Relaxed surfaces of CdAsPK4 (I4mm)

Miller indices refer to the conventional cell with roughly a = 5.3 Å, c = 18.3 Å. A slab's termination, or an adsorbate's site, needn't be the most stable one. Unless it was free, the lattice is the bulk crystal's, which may come from another functional.

A (101) slab (3 As, 3 Cd, 12 K and 3 P atoms), relaxed in r2SCAN with the first 7 atoms held:
21
Lattice="5.1207 0 0 -2.5603 9.4126 0 0 0 29.3971" pbc="T T F"
K 0 9.05 12.708
K 0 2.34 13.472
P 2.56 4.29 14.023
Cd 2.56 6.608 14.678
As 2.56 9.009 15.356
K 2.56 1.644 15.935
K 0 4.312 16.689
K 0 4.748 8.186
K 2.56 0.158 8.351
P 2.56 5.988 9.501
Cd 2.56 8.269 10.066
As 0 1.352 10.212
K 2.56 3.205 10.868
K 0 5.628 11.927
K 0 7.744 17.493
K 0 0.833 18.6
P 2.56 2.639 19.126
Cd 2.56 5.042 19.199
As 2.56 7.332 20.063
K 0 4.19 21.023
K 0 8.876 21.224

A (101) slab (6 As, 6 Cd, 24 K and 6 P atoms), relaxed in r2SCAN with the first 16 atoms held:
42
Lattice="9.7546 0 0 2.6881 9.8823 0 0 0 30.3428" pbc="T T F"
K 10.077 2.566 12.708
K 11.421 7.507 12.708
K 3.602 4.327 13.472
K 4.946 9.268 13.472
P 4.812 1.344 14.023
P 6.156 6.286 14.023
Cd 7.048 0.736 14.678
Cd 8.392 5.677 14.678
As 9.365 0.106 15.356
As 10.709 5.047 15.356
K 2.258 2.039 15.935
K 3.602 6.98 15.935
K 5.504 3.809 16.689
K 6.848 8.751 16.689
K 8.733 2.931 17.635
K 10.077 7.872 17.635
K 7.436 3.098 7.576
K 6.742 8.68 8.084
K 10.876 7.481 8.444
P 7.537 5.844 9.048
P 6.371 0.681 9.312
K 3.267 2.027 9.689
Cd 8.698 0.482 9.892
Cd 9.507 5.003 10.047
As 3.906 9.457 10.305
K 4.886 6.397 10.594
As 2.117 4.825 10.69
K 6.501 3.147 11.661
K 7.905 8.552 11.752
K 2.084 4.828 18.373
K 3.417 9.528 18.578
P 4.983 6.643 18.926
P 3.15 1.83 19.225
Cd 5.485 1.357 19.556
Cd 7.182 5.874 19.569
As 7.757 0.611 20.204
As 9.405 5.223 20.501
K 6.28 8.854 20.986
K 3.81 4.596 21.068
K 0.726 2.204 21.249
K 10.375 7.861 22.002
K 7.292 3.272 22.089

A (211) slab (5 As, 5 Cd, 20 K and 5 P atoms), relaxed in r2SCAN with the first 13 atoms held:
35
Lattice="9.7546 0 0 -4.0322 10.7168 0 0 0 26.5721" pbc="T T F"
Cd 8.392 1.934 11.396
As 0.954 2.806 11.709
K 0.914 8.908 11.976
K 5.504 4.518 12.324
K -1.022 5.733 12.76
K 3.602 1.355 13.112
P 3.468 7.422 13.366
Cd 5.704 8.263 13.668
As -1.734 9.135 13.981
K 2.258 4.52 14.248
K 6.848 0.13 14.596
K 0.322 1.345 15.032
K 0.914 7.684 15.384
K 2.289 6.358 7.097
K 1.11 10.231 8.105
K 7.591 3.672 8.677
P 4.885 5.843 8.91
Cd 7.058 6.927 8.865
As -0.266 7.515 9.106
K 3.716 2.875 9.435
K 4.117 8.758 10.47
P 6.215 1.119 10.654
K 2.106 5.758 10.715
K -2.366 10.121 10.856
P 4.977 3.204 15.199
Cd 7.171 3.929 15.789
As -0.291 4.767 16.227
K 3.956 6.41 16.646
K -2.226 7.648 16.871
K 4.29 1.129 17.466
P 2.489 9.354 17.604
Cd 4.752 9.887 18.19
As -2.596 10.504 18.535
K -0.057 2.709 18.763
K 0.179 8.972 19.737

A (112) slab (4 As, 4 Cd, 16 K and 4 P atoms), relaxed in r2SCAN with the first 14 atoms held:
28
Lattice="7.2418 0 0 0 9.7546 0 0 0 27.4666" pbc="T T F"
P 3.621 3.468 11.142
K 0 4.16 11.419
Cd 3.621 5.704 12.036
K 1.81 0.914 12.071
K 5.431 0.914 12.071
K 0 7.389 12.71
As 3.621 8.021 12.962
P 0 2.124 14.504
K 3.621 2.816 14.781
Cd 0 4.36 15.398
K 1.81 9.325 15.433
K 5.431 9.325 15.433
K 3.621 6.045 16.072
As 0 6.677 16.324
P 0 5.05 8.215
K 1.725 2.472 8.412
K 5.516 2.472 8.412
K 3.621 5.488 8.41
Cd 0 7.352 8.765
As 0 9.72 9.553
K 3.621 8.688 9.702
K 0 1.593 17.725
P 3.621 0.47 17.873
Cd 3.621 2.73 18.721
K 1.915 7.79 19.068
K 5.327 7.79 19.068
K 0 4.711 19.217
As 3.621 5.096 19.396
